Computed properties of Ti3Mg5 (Pmmm)

This crystal was derived from Ti3In5 (Pmmm; itself a constructed crystal) by replacing In by Mg.

How was it computed?
r2SCAN: meta-GGA DFT (our DFT code), gave the structure
HSE06: hybrid DFT (our DFT code), relaxed for itself
PBEsol: plane-wave DFT (our DFT code), relaxed for itself
LDA+SOC: plane-wave DFT (VASP), at the r2SCAN geometry

Computing times, on virtual CPUs of a shared AMD EPYC server
Method | k-points | One run
r2SCAN (our DFT code) | 9×8×4 | 2 min on 1 CPU
PBEsol (our DFT code) | 9×8×4 | 83 s on 1 CPU
LDA+SOC (VASP) | 9×8×4 | not given
SCAN (VASP) | 9×8×4 | not given
TM (VASP) | 9×8×4 | not given
HSE06 (our DFT code) | 7×7×3 | 1.7 min on 6 CPUs
One run is the wall time to compute the 8-atom cell from scratch, at fixed geometry with those k-points, plus any analysis of its bands, orbitals and charges, which differs between methods.

r2SCAN tends to overstate a metal's moments. HSE06 tends to make a metal's bands too wide and its moments too large, so a GGA is often nearer to measurement. The density of states is a broadened average over interpolated bands, and can be 20% or more from the value at the Fermi level itself. The spins were started parallel, and another order may lie lower.

Where are the atoms?
The crystal is orthorhombic (Pmmm). Its primitive cell in extended XYZ format, in Å:
8
Lattice="4.066 0 0 0 4.6103 0 0 0 8.5706" pbc="T T T"
Ti 0 0 0
Ti 2.033 0 1.99
Ti 2.033 0 6.581
Mg 0 0 4.285
Mg 2.033 2.305 0
Mg 2.033 2.305 4.285
Mg 0 2.305 2.094
Mg 0 2.305 6.476

What is known of its stability?
At 0 K, r2SCAN finds no imaginary vibration at the zone centre, though HSE06 finds it unstable against strain. In r2SCAN it is unstable against its elements.

What does the calculation predict?
Property | r2SCAN | HSE06 | PBEsol | LDA+SOC
Formation energy (eV/atom) | 0.134 | 0.131 | 0.188 | n/a
Spin moment per atom (μB) | 0.44 | 0.50 | 0.24 | 0.06
Volume per atom (Å³) | 20.08 | 20.13 | 19.48 | n/a
Density of states at E_F (states/eV per atom) | 0.65 | 0.45 | 0.98 | 1.17
Highest phonon at Γ (cm⁻¹) | 303 | 310 | n/a | n/a

It has no band gap in r2SCAN, and the states at the Fermi level are mainly Ti d. It has none in HSE06 either.